Relaxed structures: P42/mnm MgF2(101) on P-31m PbSb2O6(10-11)

3 cells of MgF2(101) on 2 of PbSb2O6(10-11), with [10-1] along [1-210]; the film is strained by +2.6% and −3.3% in the plane and +0.2% along its normal. The learned potential PET-MAD placed the film on the substrate, for up to three pairs of terminations. DFT then relaxed up to 6 Å on each side of the interface, with the rest of the substrate held and the rest of the film rigid, and the same atoms of each slab alone.

The interface (96 F, 48 Mg, 72 O, 12 Pb and 24 Sb atoms), relaxed in r2SCAN+rVV10:
252
Lattice="5.3133 0 0 0 14.1132 0 0 0 53.76" pbc="T T F"
O 3.779 2.981 6.795
O 1.122 10.037 6.795
O 4.847 0.245 6.885
O 2.191 7.301 6.885
Sb 5.312 1.946 7.511
O 1.042 3.649 7.484
Sb 2.656 9.003 7.511
O 3.699 10.706 7.484
Pb 0.26 6.233 7.831
Pb 2.916 13.289 7.831
O 1.765 1.343 8.269
O 4.421 8.4 8.269
Sb 2.71 3.119 8.435
Sb 0.053 10.176 8.435
O 3.306 4.975 8.876
O 0.65 12.031 8.876
O 4.314 2.139 9.188
O 1.657 9.196 9.188
O 0.995 6.104 10.179
O 3.652 13.16 10.179
O 1.994 3.312 10.308
O 4.65 10.369 10.308
Sb 2.663 5.131 10.757
Sb 0.007 12.187 10.757
O 3.654 6.834 11.07
O 0.997 13.891 11.07
Pb 0.033 2.14 11.411
Pb 2.689 9.197 11.411
O 4.305 4.439 11.66
O 1.649 11.496 11.66
Sb 0 6.14 11.94
Sb 2.657 13.196 11.94
O 3.297 0.922 12.382
O 0.641 7.979 12.382
O 1.649 5.163 12.501
O 4.305 12.219 12.501
O 1.008 2.06 13.705
O 3.664 9.117 13.705
O 4.672 6.301 13.825
O 2.016 13.358 13.825
Sb 2.657 1.083 14.266
Sb 0 8.14 14.266
O 3.664 2.784 14.547
O 1.008 9.841 14.547
Pb 2.657 5.112 14.847
Pb 0 12.168 14.847
O 4.305 0.383 15.148
O 1.649 7.439 15.148
Sb 0 2.084 15.429
Sb 2.657 9.14 15.429
O 0.641 3.923 15.87
O 3.297 10.979 15.87
O 1.649 1.107 15.99
O 4.305 8.163 15.99
O 3.664 5.061 17.194
O 1.008 12.117 17.194
O 4.672 2.245 17.313
O 2.016 9.301 17.313
Sb 0 4.084 17.755
Sb 2.657 11.14 17.755
O 1.008 5.785 18.035
O 3.664 12.841 18.035
Pb 2.657 1.056 18.336
Pb 0 8.112 18.336
O 1.649 3.383 18.637
O 4.305 10.44 18.637
Sb 2.657 5.084 18.918
Sb 0 12.141 18.918
O 3.297 6.923 19.359
O 0.641 13.98 19.359
O 4.305 4.107 19.478
O 1.649 11.164 19.478
O 3.664 1.005 20.683
O 1.008 8.061 20.683
O 2.016 5.245 20.802
O 4.672 12.302 20.802
Sb 0 0.028 21.243
Sb 2.657 7.084 21.243
O 3.646 8.775 21.509
O 1.026 1.733 21.569
Pb 0.007 4.024 21.814
Pb 2.612 11.127 21.759
O 1.663 13.458 22.116
O 4.293 6.388 22.154
Sb 2.685 1.017 22.432
Sb 5.291 8.087 22.398
O 0.644 9.912 22.688
O 3.364 2.814 22.923
O 4.329 0.042 22.97
O 1.634 7.102 22.988
O 3.67 11.113 23.972
O 1.054 3.978 24.098
O 4.665 8.392 24.285
O 2.084 1.177 24.374
Sb 0.033 10.231 24.546
O 1.144 11.84 24.456
Sb 2.704 3.04 24.795
O 3.634 4.801 24.851
Pb 2.464 6.925 25.259
Pb 0.369 13.934 25.367
O 1.668 9.532 25.485
Sb 2.664 11.198 25.672
Sb 0.042 4.289 25.773
O 4.348 2.576 25.856
O 0.416 6.119 26.092
O 4.528 10.905 26.277
O 1.654 3.264 26.45
O 2.286 12.78 26.566
F 2.942 5.428 27.69
F 0.3 0.082 27.781
F 2.743 10.111 27.807
F 2.926 0.813 27.869
F 0.009 4.409 27.898
F 0.145 9.129 27.915
Mg 1.933 3.822 28.412
Mg 4.545 10.766 28.409
Mg 1.961 13.344 28.445
Mg 4.525 1.484 28.536
Mg 4.537 6.186 28.459
Mg 1.782 8.618 28.616
F 3.471 7.712 29.13
F 0.863 11.729 29.111
F 0.871 2.345 29.214
F 3.539 3.028 29.204
F 0.89 6.955 29.158
F 3.566 12.361 29.173
F 1.931 4.685 30.229
F 4.603 0.637 30.314
F 4.567 5.378 30.278
F 4.597 10.039 30.284
F 1.941 14.069 30.302
F 1.939 9.393 30.363
Mg 0.921 1.483 31.01
Mg 3.555 3.852 31.007
Mg 0.91 6.158 31.005
Mg 3.583 8.536 31.016
Mg 0.901 10.937 30.984
Mg 3.574 13.229 30.989
F 5.173 2.981 31.748
F 2.523 7.045 31.734
F 5.187 7.662 31.74
F 2.515 2.371 31.76
F 2.522 11.758 31.751
F 5.178 12.385 31.753
F 3.615 0.002 32.793
F 0.961 0.616 32.801
F 3.625 4.724 32.792
F 0.972 5.304 32.789
F 3.616 9.402 32.8
F 0.95 10.031 32.792
Mg 2.567 1.485 33.546
Mg 5.224 3.837 33.546
Mg 2.567 6.189 33.546
Mg 5.224 8.541 33.546
Mg 2.567 10.894 33.546
Mg 5.224 13.246 33.546
F 4.132 2.395 34.313
F 1.479 2.926 34.315
F 4.132 7.099 34.313
F 1.479 7.631 34.315
F 4.132 11.803 34.313
F 1.479 12.335 34.315
F 5.269 0.044 35.31
F 2.613 0.576 35.312
F 5.269 4.748 35.31
F 2.613 5.28 35.312
F 5.269 9.452 35.31
F 2.613 9.985 35.312
Mg 4.179 1.485 36.078
Mg 1.522 3.837 36.078
Mg 4.179 6.189 36.078
Mg 1.522 8.541 36.078
Mg 4.179 10.894 36.078
Mg 1.522 13.246 36.078
F 0.43 2.395 36.846
F 3.091 2.926 36.847
F 0.43 7.099 36.846
F 3.091 7.631 36.847
F 0.43 11.803 36.846
F 3.091 12.335 36.847
F 1.568 0.044 37.842
F 4.225 0.576 37.844
F 1.568 4.748 37.842
F 4.225 5.28 37.844
F 1.568 9.452 37.842
F 4.225 9.985 37.844
Mg 0.478 1.485 38.61
Mg 3.134 3.837 38.61
Mg 0.478 6.189 38.61
Mg 3.134 8.541 38.61
Mg 0.478 10.894 38.61
Mg 3.134 13.246 38.61
F 2.042 2.395 39.378
F 4.703 2.926 39.379
F 2.042 7.099 39.378
F 4.703 7.631 39.379
F 2.042 11.803 39.378
F 4.703 12.335 39.379
F 3.18 0.044 40.374
F 0.524 0.576 40.376
F 3.18 4.748 40.374
F 0.524 5.28 40.376
F 3.18 9.452 40.374
F 0.524 9.985 40.376
Mg 2.09 1.485 41.143
Mg 4.746 3.837 41.143
Mg 2.09 6.189 41.143
Mg 4.746 8.541 41.143
Mg 2.09 10.894 41.143
Mg 4.746 13.246 41.143
F 3.654 2.395 41.91
F 1.001 2.926 41.911
F 3.654 7.099 41.91
F 1.001 7.631 41.911
F 3.654 11.803 41.91
F 1.001 12.335 41.911
F 4.786 0.018 42.93
F 2.129 0.597 42.93
F 4.786 4.723 42.93
F 2.129 5.302 42.93
F 4.786 9.427 42.93
F 2.129 10.006 42.93
Mg 3.721 1.466 43.686
Mg 1.064 3.854 43.687
Mg 3.721 6.171 43.686
Mg 1.064 8.558 43.687
Mg 3.721 10.875 43.686
Mg 1.064 13.262 43.687
F 0.007 2.364 44.384
F 2.665 2.954 44.385
F 0.007 7.068 44.384
F 2.665 7.659 44.385
F 0.007 11.773 44.384
F 2.665 12.363 44.385
F 1.14 0.013 45.538
F 3.797 0.604 45.538
F 1.14 4.717 45.538
F 3.797 5.309 45.538
F 1.14 9.422 45.538
F 3.797 10.013 45.538
Mg 0.112 1.607 46.183
Mg 2.77 3.712 46.181
Mg 0.112 6.312 46.183
Mg 2.77 8.416 46.181
Mg 0.112 11.016 46.183
Mg 2.77 13.121 46.181
F 1.646 2.375 46.957
F 4.303 2.947 46.96
F 1.646 7.079 46.957
F 4.303 7.651 46.96
F 1.646 11.783 46.957
F 4.303 12.355 46.96

The strained slab of P42/mnm MgF2(101) alone (96 F and 48 Mg atoms), relaxed in r2SCAN+rVV10:
144
Lattice="5.3133 0 0 0 14.1132 0 0 0 33.6" pbc="T T F"
F 0.324 0.006 7.196
F 2.981 0.593 7.196
F 0.324 4.711 7.196
F 2.981 5.297 7.196
F 0.324 9.415 7.196
F 2.981 10.002 7.196
Mg 4.522 1.352 7.955
Mg 1.866 3.951 7.956
Mg 4.523 6.056 7.956
Mg 1.866 8.656 7.956
Mg 4.523 10.761 7.956
Mg 1.866 13.36 7.955
F 0.841 2.356 8.602
F 3.499 2.948 8.602
F 0.842 7.061 8.602
F 3.499 7.652 8.602
F 0.842 11.765 8.602
F 3.498 12.355 8.602
F 4.629 0.602 9.759
F 1.972 4.701 9.759
F 4.629 5.307 9.76
F 1.972 9.405 9.759
F 4.629 10.011 9.759
F 1.972 14.109 9.76
Mg 0.925 1.496 10.447
Mg 3.582 3.807 10.447
Mg 0.925 6.2 10.447
Mg 3.582 8.512 10.447
Mg 0.925 10.904 10.447
Mg 3.582 13.216 10.447
F 2.526 2.349 11.201
F 5.183 2.953 11.202
F 2.527 7.054 11.201
F 5.183 7.657 11.202
F 2.526 11.758 11.201
F 5.183 12.362 11.201
F 0.964 0.604 12.24
F 3.621 4.698 12.24
F 0.964 5.309 12.24
F 3.62 9.402 12.24
F 0.964 10.013 12.24
F 3.62 14.106 12.24
Mg 2.568 1.475 12.994
Mg 5.225 3.827 12.994
Mg 2.568 6.18 12.994
Mg 5.225 8.532 12.994
Mg 2.568 10.884 12.994
Mg 5.225 13.236 12.994
F 4.133 2.385 13.761
F 1.48 2.917 13.763
F 4.133 7.089 13.761
F 1.48 7.621 13.763
F 4.133 11.794 13.761
F 1.48 12.325 13.763
F 5.27 0.034 14.758
F 2.614 0.566 14.76
F 5.27 4.738 14.758
F 2.614 5.271 14.76
F 5.27 9.443 14.758
F 2.614 9.975 14.76
Mg 4.18 1.475 15.526
Mg 1.523 3.827 15.526
Mg 4.18 6.18 15.526
Mg 1.523 8.532 15.526
Mg 4.18 10.884 15.526
Mg 1.523 13.236 15.526
F 0.431 2.385 16.294
F 3.092 2.917 16.295
F 0.431 7.089 16.294
F 3.092 7.621 16.295
F 0.431 11.794 16.294
F 3.092 12.325 16.295
F 1.569 0.034 17.29
F 4.226 0.566 17.292
F 1.569 4.738 17.29
F 4.226 5.271 17.292
F 1.569 9.443 17.29
F 4.226 9.975 17.292
Mg 0.479 1.475 18.058
Mg 3.135 3.827 18.058
Mg 0.479 6.18 18.058
Mg 3.135 8.532 18.058
Mg 0.479 10.884 18.058
Mg 3.135 13.236 18.058
F 2.043 2.385 18.826
F 4.704 2.917 18.827
F 2.043 7.089 18.826
F 4.704 7.621 18.827
F 2.043 11.794 18.826
F 4.704 12.325 18.827
F 3.181 0.034 19.822
F 0.525 0.566 19.824
F 3.181 4.738 19.822
F 0.525 5.271 19.824
F 3.181 9.443 19.822
F 0.525 9.975 19.824
Mg 2.091 1.475 20.591
Mg 4.747 3.827 20.591
Mg 2.091 6.18 20.591
Mg 4.747 8.532 20.591
Mg 2.091 10.884 20.591
Mg 4.747 13.236 20.591
F 3.655 2.385 21.358
F 1.002 2.917 21.359
F 3.655 7.089 21.358
F 1.002 7.621 21.359
F 3.655 11.794 21.358
F 1.002 12.325 21.359
F 4.787 0.009 22.378
F 2.13 0.588 22.378
F 4.787 4.713 22.378
F 2.13 5.292 22.378
F 4.787 9.418 22.378
F 2.13 9.997 22.378
Mg 3.722 1.457 23.134
Mg 1.065 3.844 23.135
Mg 3.722 6.161 23.134
Mg 1.065 8.548 23.135
Mg 3.722 10.866 23.134
Mg 1.065 13.253 23.135
F 0.008 2.354 23.832
F 2.666 2.945 23.833
F 0.008 7.059 23.832
F 2.666 7.649 23.833
F 0.008 11.763 23.832
F 2.666 12.354 23.833
F 1.141 0.003 24.986
F 3.798 0.595 24.986
F 1.141 4.707 24.986
F 3.798 5.299 24.986
F 1.141 9.412 24.986
F 3.798 10.003 24.986
Mg 0.113 1.597 25.631
Mg 2.771 3.702 25.629
Mg 0.113 6.302 25.631
Mg 2.771 8.407 25.629
Mg 0.113 11.006 25.631
Mg 2.771 13.111 25.629
F 1.647 2.365 26.405
F 4.304 2.937 26.408
F 1.647 7.069 26.405
F 4.304 7.641 26.408
F 1.647 11.774 26.405
F 4.304 12.346 26.408
